Relaxed structures from a DFT study of interstitial O at the coincidence interface of Al3Sc(111) with two sheets of graphene

They can include metastable forms and reference structures, such as a clean host or a free molecule. Learned potentials proposed many of the starting structures, and made any amorphous part.

A periodic cell (Al54C64OSc18), relaxed in r2SCAN+rVV10 with the first 44 atoms held:
137
Lattice="8.6554 4.9972 0 -8.6554 4.9972 0 0 0 22.6063" pbc="T T T"
C -0.731 1.244 16.466
C 2.155 1.244 16.472
C -2.894 2.493 16.453
C -0.009 2.493 16.47
C 1.433 2.492 16.475
C 4.319 2.493 16.47
C -5.058 3.741 16.466
C -2.172 3.741 16.467
C -0.73 3.742 16.472
C 2.155 3.742 16.477
C 3.598 3.743 16.466
C 6.482 3.743 16.467
C -7.221 4.992 16.475
C -4.337 4.991 16.477
C -2.893 4.991 16.479
C -0.01 4.992 16.477
C 1.433 4.992 16.479
C 4.319 4.992 16.453
C 5.761 4.992 16.453
C 8.646 4.992 16.477
C -5.058 6.242 16.475
C -2.172 6.242 16.477
C -0.73 6.241 16.475
C 2.155 6.242 16.467
C 3.598 6.241 16.453
C 6.482 6.241 16.453
C -2.894 7.49 16.472
C -0.008 7.489 16.477
C 1.434 7.49 16.472
C 4.319 7.49 16.453
C -0.73 8.739 16.479
C 2.155 8.739 16.47
Al -2.2 2.061 20.087
Al 0.738 2.064 20.078
Al -6.503 4.604 20.078
Al -0.728 4.604 20.079
Al 5.04 4.607 20.087
Al -5.081 7.057 20.078
Al -2.149 7.057 20.079
Al 0.686 7.061 20.079
Al 3.625 7.058 20.087
Sc -3.615 4.575 20.22
Sc 2.155 4.575 20.22
Sc 7.925 4.575 20.22
Al -0.738 1.253 2.301
Sc 2.148 1.256 2.296
Al -5.063 3.756 2.302
Al -2.177 3.753 2.302
Al 0.708 3.758 2.302
Al 3.588 3.756 2.3
Al 6.474 3.752 2.305
Al -3.622 6.25 2.301
Sc -0.734 6.254 2.302
Al 2.15 6.256 2.304
Sc 5.034 6.25 2.303
Al 0.702 8.753 2.299
Al -2.174 2.086 4.662
Al 0.708 2.091 4.661
Al 3.59 2.094 4.655
Al -6.509 4.591 4.656
Sc -3.613 4.586 4.655
Al -0.729 4.59 4.664
Sc 2.149 4.601 4.661
Al 5.03 4.584 4.673
Sc 7.91 4.585 4.659
Al -2.184 7.085 4.669
Al 0.709 7.096 4.673
Al 3.595 7.094 4.668
Al 0.667 0.416 7.037
Sc -0.725 2.923 7
Sc 5.006 2.909 7.036
Al 2.14 2.97 7.035
Al -5.072 5.43 6.955
Sc 2.152 7.957 7.034
Al -3.605 2.963 7.051
Al -2.199 5.396 7.057
Al 0.739 5.421 7.056
Al 3.572 5.44 7.052
Al 6.5 5.401 7.055
Al -0.756 7.938 7.053
Sc -0.719 6.239 9.346
Sc 5.065 6.265 9.344
Al 3.535 3.857 9.418
Sc -6.45 6.237 9.357
Al 0.601 8.767 9.42
Al -0.724 1.226 9.518
Al -4.971 3.663 9.536
Al -2.097 3.72 9.521
Al 0.749 3.775 9.529
Al 6.492 3.756 9.539
Al 2.168 6.26 9.538
Al -3.48 6.24 9.552
O -4.882 5.328 10.253
C 0.052 0.049 13.143
C -2.11 1.299 13.13
C 0.773 1.298 13.138
C 2.216 1.297 13.138
C -4.276 2.549 13.135
C -1.39 2.548 13.139
C 0.052 2.548 13.14
C 2.937 2.548 13.13
C 4.38 2.547 13.133
C -6.439 3.798 13.146
C -3.554 3.798 13.15
C -2.111 3.798 13.148
C 0.774 3.797 13.142
C 2.216 3.798 13.136
C 5.102 3.797 13.13
C 6.544 3.797 13.139
C 2.937 5.046 13.133
C 4.38 5.046 13.124
C 7.265 5.046 13.139
C -3.554 6.294 13.148
C 0.774 6.296 13.15
C 2.216 6.296 13.141
C 5.101 6.296 13.12
C -1.39 7.545 13.15
C 2.937 7.545 13.141
C 0.773 8.794 13.145
C -5.717 5.046 13.154
C -4.276 5.046 13.16
C -1.39 5.046 13.155
C 0.052 5.047 13.152
C -2.111 6.295 13.153
C 0.052 7.545 13.15
Al 0.732 0.431 22.513
Al -3.619 2.886 22.517
Al 2.151 2.887 22.515
Al -5.081 5.427 22.515
Al -2.152 5.43 22.515
Al 0.689 5.429 22.516
Al 3.616 5.429 22.516
Al 6.459 5.427 22.516
Al -0.733 7.884 22.517
Sc -0.732 2.916 22.577
Sc 5.037 2.916 22.58
Sc 2.151 7.915 22.58

A slab (Al54C64OSc18), relaxed in r2SCAN+rVV10 with the first 44 atoms held:
137
Lattice="8.6554 4.9972 0 -8.6554 4.9972 0 0 0 32.02" pbc="T T F"
C -2.894 2.493 9.842
C 4.319 4.992 9.841
C 5.761 4.992 9.842
C 3.598 6.241 9.842
C 6.482 6.241 9.841
C 4.319 7.49 9.841
C -0.731 1.244 9.855
C 2.155 1.244 9.86
C -0.009 2.493 9.859
C 1.433 2.492 9.864
C 4.319 2.493 9.859
C -5.058 3.741 9.855
C -2.172 3.741 9.856
C -0.73 3.742 9.86
C 2.155 3.742 9.866
C 3.598 3.743 9.855
C 6.482 3.743 9.856
C -7.221 4.992 9.864
C -4.337 4.991 9.866
C -2.893 4.991 9.867
C -0.01 4.992 9.865
C 1.433 4.992 9.867
C 8.646 4.992 9.866
C -5.058 6.242 9.864
C -2.172 6.242 9.865
C -0.73 6.241 9.863
C 2.155 6.242 9.856
C -2.894 7.49 9.86
C -0.008 7.489 9.865
C 1.434 7.49 9.86
C -0.73 8.739 9.867
C 2.155 8.739 9.859
Al -2.2 2.061 13.476
Al 0.738 2.064 13.467
Al -6.503 4.604 13.467
Al -0.728 4.604 13.467
Al 5.04 4.607 13.476
Al -5.081 7.057 13.467
Al -2.149 7.057 13.467
Al 0.686 7.061 13.467
Al 3.625 7.058 13.476
Sc -3.615 4.575 13.609
Sc 2.155 4.575 13.609
Sc 7.925 4.575 13.609
C -2.085 1.283 6.482
C 0.799 1.283 6.484
C -4.249 2.533 6.482
C -1.364 2.532 6.483
C 0.079 2.533 6.484
C 2.963 2.532 6.484
C -6.413 3.782 6.484
C -3.528 3.782 6.483
C -2.085 3.782 6.483
C 0.799 3.782 6.484
C 2.243 3.782 6.484
C 5.127 3.782 6.483
C -8.577 5.031 6.484
C -5.692 5.031 6.484
C -4.249 5.031 6.484
C -1.364 5.031 6.484
C 0.079 5.031 6.484
C 2.963 5.031 6.483
C 4.407 5.031 6.482
C 7.291 5.031 6.483
C -6.413 6.281 6.484
C -3.528 6.28 6.484
C -2.085 6.281 6.484
C 0.799 6.28 6.484
C 2.243 6.281 6.483
C 5.127 6.28 6.481
C -4.249 7.53 6.484
C -1.364 7.529 6.484
C 0.079 7.53 6.484
C 2.963 7.529 6.483
C -2.085 8.779 6.483
C 0.799 8.779 6.484
Al 0.732 0.429 15.909
Al -3.619 2.886 15.91
Al 2.151 2.886 15.909
Al -5.082 5.426 15.908
Al -2.154 5.427 15.909
Al 0.688 5.427 15.908
Al 3.615 5.428 15.91
Al 6.458 5.426 15.909
Al -0.733 7.882 15.909
Sc -0.732 2.915 15.972
Sc 5.037 2.915 15.972
Sc 2.152 7.912 15.975
Al -0.733 1.252 18.307
Sc 2.151 1.253 18.301
Al -5.061 3.754 18.305
Al -2.18 3.752 18.308
Al 0.709 3.754 18.306
Al 3.589 3.756 18.307
Al 6.479 3.753 18.307
Al -3.621 6.249 18.308
Sc -0.735 6.251 18.305
Al 2.148 6.25 18.31
Sc 5.034 6.251 18.302
Al 0.704 8.75 18.31
Al -2.178 2.087 20.664
Al 0.705 2.088 20.665
Al 3.588 2.092 20.664
Al -6.507 4.586 20.662
Sc -3.622 4.589 20.678
Al -0.741 4.589 20.677
Sc 2.14 4.592 20.682
Al 5.03 4.588 20.665
Sc 7.915 4.58 20.683
Al -2.178 7.083 20.676
Al 0.699 7.085 20.677
Al 3.59 7.088 20.662
Al 0.69 0.405 23.036
Sc -0.742 2.894 23.004
Sc 5.002 2.939 23.002
Al 3.563 5.425 23.037
Sc 2.169 7.938 23.005
Al -3.609 2.959 23.056
Al 2.129 2.955 23.058
Al -5.033 5.424 23.057
Al -2.198 5.415 23.09
Al 0.72 5.418 23.113
Al 6.486 5.399 23.06
Al -0.736 7.945 23.111
Sc 2.139 1.247 25.325
Sc 5.01 6.27 25.327
Al -4.989 3.81 25.447
Al -0.752 1.199 25.543
Al 0.693 3.707 25.468
Al -2.201 3.756 25.544
Al 3.52 3.791 25.543
Al 6.412 3.782 25.472
Al -3.641 6.253 25.545
Sc -0.716 6.28 25.463
Al 2.191 6.231 25.589
Al 0.697 8.82 25.593
O 0.852 7.183 26.377

A slab (Al54C64OSc18), relaxed in r2SCAN+rVV10 with the first 44 atoms held:
137
Lattice="8.6554 4.9972 0 -8.6554 4.9972 0 0 0 32.02" pbc="T T F"
C -2.894 2.493 9.842
C 4.319 4.992 9.841
C 5.761 4.992 9.842
C 3.598 6.241 9.842
C 6.482 6.241 9.841
C 4.319 7.49 9.841
C -0.731 1.244 9.855
C 2.155 1.244 9.86
C -0.009 2.493 9.859
C 1.433 2.492 9.864
C 4.319 2.493 9.859
C -5.058 3.741 9.855
C -2.172 3.741 9.856
C -0.73 3.742 9.86
C 2.155 3.742 9.866
C 3.598 3.743 9.855
C 6.482 3.743 9.856
C -7.221 4.992 9.864
C -4.337 4.991 9.866
C -2.893 4.991 9.867
C -0.01 4.992 9.865
C 1.433 4.992 9.867
C 8.646 4.992 9.866
C -5.058 6.242 9.864
C -2.172 6.242 9.865
C -0.73 6.241 9.863
C 2.155 6.242 9.856
C -2.894 7.49 9.86
C -0.008 7.489 9.865
C 1.434 7.49 9.86
C -0.73 8.739 9.867
C 2.155 8.739 9.859
Al -2.2 2.061 13.476
Al 0.738 2.064 13.467
Al -6.503 4.604 13.467
Al -0.728 4.604 13.467
Al 5.04 4.607 13.476
Al -5.081 7.057 13.467
Al -2.149 7.057 13.467
Al 0.686 7.061 13.467
Al 3.625 7.058 13.476
Sc -3.615 4.575 13.609
Sc 2.155 4.575 13.609
Sc 7.925 4.575 13.609
C -2.118 1.258 6.485
C 0.767 1.258 6.487
C -4.282 2.507 6.485
C -1.397 2.507 6.486
C 0.046 2.507 6.487
C 2.93 2.507 6.487
C -6.445 3.757 6.487
C -3.561 3.756 6.486
C -2.118 3.757 6.487
C 0.767 3.756 6.487
C 2.21 3.757 6.487
C 5.094 3.756 6.486
C -8.609 5.006 6.487
C -5.725 5.005 6.487
C -4.282 5.006 6.487
C -1.397 5.005 6.487
C 0.046 5.006 6.487
C 2.93 5.005 6.486
C 4.374 5.006 6.485
C 7.258 5.005 6.486
C -6.445 6.255 6.487
C -3.561 6.255 6.487
C -2.118 6.255 6.487
C 0.767 6.255 6.487
C 2.21 6.255 6.486
C 5.094 6.255 6.485
C -4.282 7.504 6.487
C -1.397 7.504 6.487
C 0.046 7.504 6.487
C 2.93 7.504 6.486
C -2.118 8.754 6.487
C 0.767 8.753 6.487
Al 0.732 0.431 15.909
Al -3.617 2.885 15.91
Al 2.153 2.887 15.911
Al -5.083 5.427 15.908
Al -2.153 5.427 15.908
Al 0.69 5.426 15.908
Al 3.618 5.427 15.909
Al 6.461 5.427 15.91
Al -0.732 7.883 15.908
Sc -0.731 2.916 15.976
Sc 5.04 2.914 15.975
Sc 2.153 7.912 15.972
Al -0.735 1.257 18.308
Sc 2.15 1.255 18.306
Al -5.066 3.751 18.308
Al -2.18 3.755 18.305
Al 0.711 3.754 18.306
Al 3.594 3.751 18.309
Al 6.481 3.754 18.306
Al -3.618 6.248 18.305
Al 2.153 6.249 18.306
Sc 5.038 6.249 18.307
Sc -0.732 6.251 18.3
Al 0.706 8.754 18.306
Al -2.179 2.098 20.676
Al 0.706 2.096 20.681
Al 3.597 2.087 20.674
Al -6.514 4.588 20.672
Sc -3.63 4.585 20.665
Al -0.734 4.59 20.666
Sc 2.156 4.584 20.67
Al 5.037 4.582 20.683
Sc 7.917 4.6 20.671
Al -2.175 7.089 20.665
Al 0.705 7.087 20.67
Al 3.588 7.082 20.673
Sc -0.744 2.96 23.048
Al -2.177 5.427 22.97
Al 0.738 5.415 23.049
Sc -3.599 7.904 23.05
Sc 2.134 7.919 23.017
Al -0.731 7.963 23.049
Al 0.667 0.419 23.067
Al 2.164 2.939 23.063
Al -3.64 2.964 23.066
Al -5.049 5.395 23.066
Al 3.561 5.398 23.07
Al 6.492 5.439 23.065
Sc 2.125 1.238 25.347
Sc 4.995 6.265 25.35
Al 0.805 3.763 25.433
Al 6.525 3.858 25.436
Sc -0.805 6.229 25.372
Al -0.758 1.269 25.572
Al -5.157 3.715 25.552
Al -2.28 3.664 25.579
Al 3.574 3.75 25.565
Al -3.768 6.227 25.575
Al 2.13 6.225 25.556
Al 0.657 8.77 25.559
O -2.361 5.332 26.302

A slab (Al54C64OSc18), relaxed in r2SCAN+rVV10 with the first 44 atoms held:
137
Lattice="8.6554 4.9972 0 -8.6554 4.9972 0 0 0 32.02" pbc="T T F"
C -2.894 2.493 9.842
C 4.319 4.992 9.841
C 5.761 4.992 9.842
C 3.598 6.241 9.842
C 6.482 6.241 9.841
C 4.319 7.49 9.841
C -0.731 1.244 9.855
C 2.155 1.244 9.86
C -0.009 2.493 9.859
C 1.433 2.492 9.864
C 4.319 2.493 9.859
C -5.058 3.741 9.855
C -2.172 3.741 9.856
C -0.73 3.742 9.86
C 2.155 3.742 9.866
C 3.598 3.743 9.855
C 6.482 3.743 9.856
C -7.221 4.992 9.864
C -4.337 4.991 9.866
C -2.893 4.991 9.867
C -0.01 4.992 9.865
C 1.433 4.992 9.867
C 8.646 4.992 9.866
C -5.058 6.242 9.864
C -2.172 6.242 9.865
C -0.73 6.241 9.863
C 2.155 6.242 9.856
C -2.894 7.49 9.86
C -0.008 7.489 9.865
C 1.434 7.49 9.86
C -0.73 8.739 9.867
C 2.155 8.739 9.859
Al -2.2 2.061 13.476
Al 0.738 2.064 13.467
Al -6.503 4.604 13.467
Al -0.728 4.604 13.467
Al 5.04 4.607 13.476
Al -5.081 7.057 13.467
Al -2.149 7.057 13.467
Al 0.686 7.061 13.467
Al 3.625 7.058 13.476
Sc -3.615 4.575 13.609
Sc 2.155 4.575 13.609
Sc 7.925 4.575 13.609
O 5.801 6.335 4.989
C -2.089 1.337 6.218
C 5.038 6.334 6.218
C -4.324 2.622 6.448
C -1.382 2.621 6.448
C 4.331 5.05 6.448
C 7.273 5.051 6.449
C 0.037 0.078 6.517
C 0.759 1.336 6.516
C 2.187 1.337 6.523
C 0.037 2.596 6.517
C 2.915 2.587 6.523
C 4.356 2.584 6.505
C -6.462 3.841 6.536
C -3.586 3.834 6.464
C -2.119 3.835 6.464
C 0.755 3.84 6.537
C 2.194 3.83 6.537
C 5.069 3.836 6.463
C 6.536 3.837 6.464
C -5.74 5.084 6.522
C -4.299 5.088 6.505
C -1.406 5.087 6.505
C 0.034 5.084 6.522
C 2.912 5.075 6.517
C -3.574 6.334 6.506
C -2.132 6.335 6.506
C 0.762 6.334 6.522
C 2.19 6.335 6.516
C -1.407 7.581 6.505
C 0.034 7.584 6.522
C 2.912 7.593 6.516
C 0.755 8.828 6.536
Al 0.732 0.431 15.909
Al -3.618 2.888 15.911
Al 2.152 2.887 15.91
Al -5.082 5.427 15.909
Al -2.153 5.428 15.909
Al 0.689 5.427 15.909
Al 3.617 5.428 15.91
Al 6.46 5.427 15.91
Al -0.733 7.884 15.91
Sc -0.732 2.916 15.972
Sc 5.038 2.915 15.972
Sc 2.152 7.913 15.972
Al -0.735 1.254 18.307
Sc 2.151 1.254 18.301
Al -5.062 3.753 18.309
Al -2.18 3.754 18.308
Al 0.709 3.753 18.309
Al 3.59 3.754 18.308
Al 6.478 3.753 18.309
Al -3.62 6.251 18.307
Sc -0.735 6.251 18.301
Al 2.15 6.251 18.307
Sc 5.036 6.251 18.302
Al 0.705 8.751 18.307
Al -2.179 2.09 20.669
Al 0.709 2.09 20.67
Al 3.591 2.09 20.669
Al -6.507 4.589 20.67
Sc -3.622 4.59 20.677
Al -0.737 4.589 20.67
Sc 2.148 4.59 20.677
Al 5.034 4.589 20.67
Sc 7.919 4.59 20.677
Al -2.177 7.087 20.67
Al 0.706 7.088 20.669
Al 3.594 7.087 20.67
Sc -0.738 2.928 23.008
Sc 5.032 2.927 23.008
Sc 2.147 7.925 23.008
Al 0.681 0.415 23.068
Al -3.624 2.957 23.067
Al 2.147 2.957 23.067
Al -5.045 5.413 23.068
Al -2.204 5.412 23.068
Al 0.726 5.413 23.068
Al 3.566 5.412 23.068
Al 6.496 5.413 23.068
Al -0.738 7.954 23.067
Sc 2.144 1.268 25.352
Sc -0.741 6.266 25.352
Sc 5.029 6.266 25.352
Al -0.741 1.243 25.52
Al -5.045 3.779 25.52
Al -2.206 3.779 25.52
Al 0.725 3.779 25.52
Al 3.564 3.779 25.52
Al 6.495 3.779 25.52
Al -3.626 6.24 25.52
Al 2.145 6.24 25.52
Al 0.679 8.776 25.52

A slab (Al54C64Sc18), relaxed in r2SCAN+rVV10 with the first 44 atoms held:
136
Lattice="8.6554 4.9972 0 -8.6554 4.9972 0 0 0 32.02" pbc="T T F"
C -2.894 2.493 9.842
C 4.319 4.992 9.841
C 5.761 4.992 9.842
C 3.598 6.241 9.842
C 6.482 6.241 9.841
C 4.319 7.49 9.841
C -0.731 1.244 9.855
C 2.155 1.244 9.86
C -0.009 2.493 9.859
C 1.433 2.492 9.864
C 4.319 2.493 9.859
C -5.058 3.741 9.855
C -2.172 3.741 9.856
C -0.73 3.742 9.86
C 2.155 3.742 9.866
C 3.598 3.743 9.855
C 6.482 3.743 9.856
C -7.221 4.992 9.864
C -4.337 4.991 9.866
C -2.893 4.991 9.867
C -0.01 4.992 9.865
C 1.433 4.992 9.867
C 8.646 4.992 9.866
C -5.058 6.242 9.864
C -2.172 6.242 9.865
C -0.73 6.241 9.863
C 2.155 6.242 9.856
C -2.894 7.49 9.86
C -0.008 7.489 9.865
C 1.434 7.49 9.86
C -0.73 8.739 9.867
C 2.155 8.739 9.859
Al -2.2 2.061 13.476
Al 0.738 2.064 13.467
Al -6.503 4.604 13.467
Al -0.728 4.604 13.467
Al 5.04 4.607 13.476
Al -5.081 7.057 13.467
Al -2.149 7.057 13.467
Al 0.686 7.061 13.467
Al 3.625 7.058 13.476
Sc -3.615 4.575 13.609
Sc 2.155 4.575 13.609
Sc 7.925 4.575 13.609
C 0.082 0.089 6.481
C -2.081 1.338 6.48
C 0.803 1.337 6.481
C 2.246 1.338 6.481
C -4.245 2.587 6.48
C -1.361 2.587 6.48
C 0.082 2.587 6.481
C 2.967 2.587 6.481
C 4.41 2.587 6.481
C -6.409 3.836 6.481
C -3.525 3.836 6.48
C -2.081 3.836 6.481
C 0.803 3.836 6.481
C 2.246 3.836 6.481
C 5.131 3.836 6.48
C 6.574 3.836 6.481
C -5.689 5.085 6.481
C -4.245 5.086 6.481
C -1.361 5.085 6.481
C 0.082 5.086 6.481
C 2.967 5.085 6.48
C 4.41 5.086 6.479
C 7.294 5.085 6.48
C -3.525 6.335 6.481
C -2.081 6.335 6.481
C 0.803 6.335 6.481
C 2.246 6.335 6.48
C 5.131 6.335 6.479
C -1.361 7.584 6.481
C 0.082 7.584 6.481
C 2.967 7.584 6.48
C 0.803 8.833 6.481
Al 0.732 0.431 15.909
Al -3.618 2.888 15.911
Al 2.152 2.887 15.91
Al -5.081 5.427 15.909
Al -2.153 5.428 15.909
Al 0.689 5.427 15.909
Al 3.617 5.428 15.91
Al 6.46 5.427 15.91
Al -0.733 7.884 15.91
Sc -0.732 2.916 15.972
Sc 5.037 2.916 15.972
Sc 2.152 7.913 15.972
Al -0.735 1.254 18.307
Sc 2.151 1.254 18.301
Al -5.062 3.753 18.309
Al -2.18 3.754 18.308
Al 0.708 3.753 18.309
Al 3.59 3.754 18.308
Al 6.478 3.753 18.309
Al -3.62 6.251 18.307
Sc -0.735 6.251 18.301
Al 2.15 6.251 18.307
Sc 5.036 6.251 18.302
Al 0.705 8.751 18.307
Al -2.179 2.09 20.669
Al 0.709 2.09 20.67
Al 3.591 2.09 20.669
Al -6.507 4.589 20.67
Sc -3.622 4.59 20.677
Al -0.737 4.589 20.67
Sc 2.148 4.59 20.677
Al 5.034 4.589 20.67
Sc 7.919 4.59 20.677
Al -2.177 7.087 20.67
Al 0.706 7.088 20.669
Al 3.594 7.087 20.67
Sc -0.738 2.928 23.008
Sc 5.032 2.927 23.008
Sc 2.147 7.925 23.008
Al 0.681 0.415 23.068
Al -3.624 2.957 23.067
Al 2.147 2.957 23.067
Al -5.045 5.413 23.068
Al -2.204 5.412 23.068
Al 0.726 5.413 23.068
Al 3.566 5.412 23.068
Al 6.496 5.413 23.068
Al -0.738 7.954 23.067
Sc 2.144 1.268 25.352
Sc -0.741 6.266 25.352
Sc 5.029 6.266 25.352
Al -0.741 1.243 25.52
Al -5.045 3.779 25.52
Al -2.206 3.779 25.52
Al 0.725 3.779 25.52
Al 3.564 3.779 25.52
Al 6.495 3.779 25.52
Al -3.626 6.24 25.52
Al 2.145 6.24 25.52
Al 0.679 8.776 25.52
